Relaxed point defects in SrV4O10 (P-1)

Each is one defect in a periodic cell, named by the atoms that it adds and removes. Nearby atoms may have rearranged, and its site needn't be the most stable one. Unless it was free, the lattice is the bulk crystal's, which may come from another functional.

One V vacancy (O60Sr6V23, net moment 7 μB), relaxed in r2SCAN+U:
89
Lattice="8.3548 6.997 0.0084 6.4997 -0.0949 8.9507 -2.8888 -6.8232 -17.8887" pbc="T T T"
O 0.669 -4.308 -16.511
V 0.908 -4.185 -14.93
V 4.906 0.399 -14.909
V 3.702 -3.159 -14.846
O 3.941 -1.201 -14.789
O 1.811 -2.578 -14.726
O 6.459 -0.11 -14.359
O 3.783 -3.065 -12.705
O 4.74 0.413 -12.548
O 6.273 -2.008 -12.313
O 1.198 -4.451 -12.125
V 5.215 -3.572 -12.073
V 6.328 -0.154 -11.987
O 7.331 1.301 -11.96
V 0.791 -6.158 -11.944
V 0.742 -3.012 -11.129
O 5.045 -3.463 -10.418
O 6.071 -0.279 -10.366
O 2.022 -2.447 -10.283
O 9.305 0.528 -10.338
O -0.494 -3.365 -10.059
Sr 4.03 -1.444 -9.232
Sr 5.187 -5.462 -8.876
Sr 7.303 1.51 -8.9
O 0.969 -4.387 -7.582
O 2.264 -0.497 -7.598
O 8.432 -0.476 -7.577
O 5.367 0.22 -7.593
O 11.587 0.343 -7.595
O 4.299 -3.364 -7.528
V 2.4 -0.76 -5.98
V 8.58 -0.74 -5.957
V 5.242 0.266 -5.957
V 9.561 2.758 -5.996
V 6.242 3.75 -5.983
V 4.155 -3.274 -5.882
O 2.143 -2.656 -5.75
O 4.241 -1.382 -5.778
O 3.184 -4.827 -5.684
O 5.344 2.078 -5.716
O 3.329 0.871 -5.456
O 9.516 0.937 -5.488
O 5.775 -3.761 -5.414
O 6.806 -0.227 -5.421
O 8.005 3.233 -5.373
O 3.828 -3.101 -3.757
O 6.128 3.83 -3.726
O 2.411 -0.802 -3.599
O 8.695 -0.665 -3.642
O 5.103 0.315 -3.608
O 8.765 4.985 -3.374
O 6.556 -1.942 -3.289
O 7.662 1.435 -3.26
O 9.73 2.718 -3.333
V 2.394 -2.671 -3.083
V 6.667 -0.155 -3.084
V 9.499 0.748 -3.117
V 3.332 0.83 -3.064
V 7.876 3.327 -3.076
O 2.664 -2.552 -1.482
O 0.334 -0.228 -1.461
O 9.594 0.586 -1.479
O 6.512 -0.114 -1.441
O 3.471 0.586 -1.442
O 7.627 3.469 -1.449
Sr 4.577 -1.489 -0.252
Sr 6.761 5.49 -0.119
Sr 7.723 1.457 0.131
O 2.603 -0.59 1.326
O 5.733 0.233 1.349
O 12.943 3.506 1.341
O 9.72 2.485 1.36
O 6.852 3.496 1.411
V 9.938 2.598 2.949
V 5.573 0.189 2.986
V 11.096 6.169 2.953
O 4.591 -1.393 3.102
O 10.87 4.231 3.218
O 5.636 2.018 3.303
O 7.138 -0.28 3.509
O 3.595 0.841 3.483
O 8.393 3.078 3.544
O 5.364 0.084 5.331
O 11.171 6.037 5.336
O 10.11 2.621 5.572
O 7.97 1.323 5.721
V 7.002 -0.344 5.854
V 11.056 4.191 5.861
O 11.312 4.309 7.442
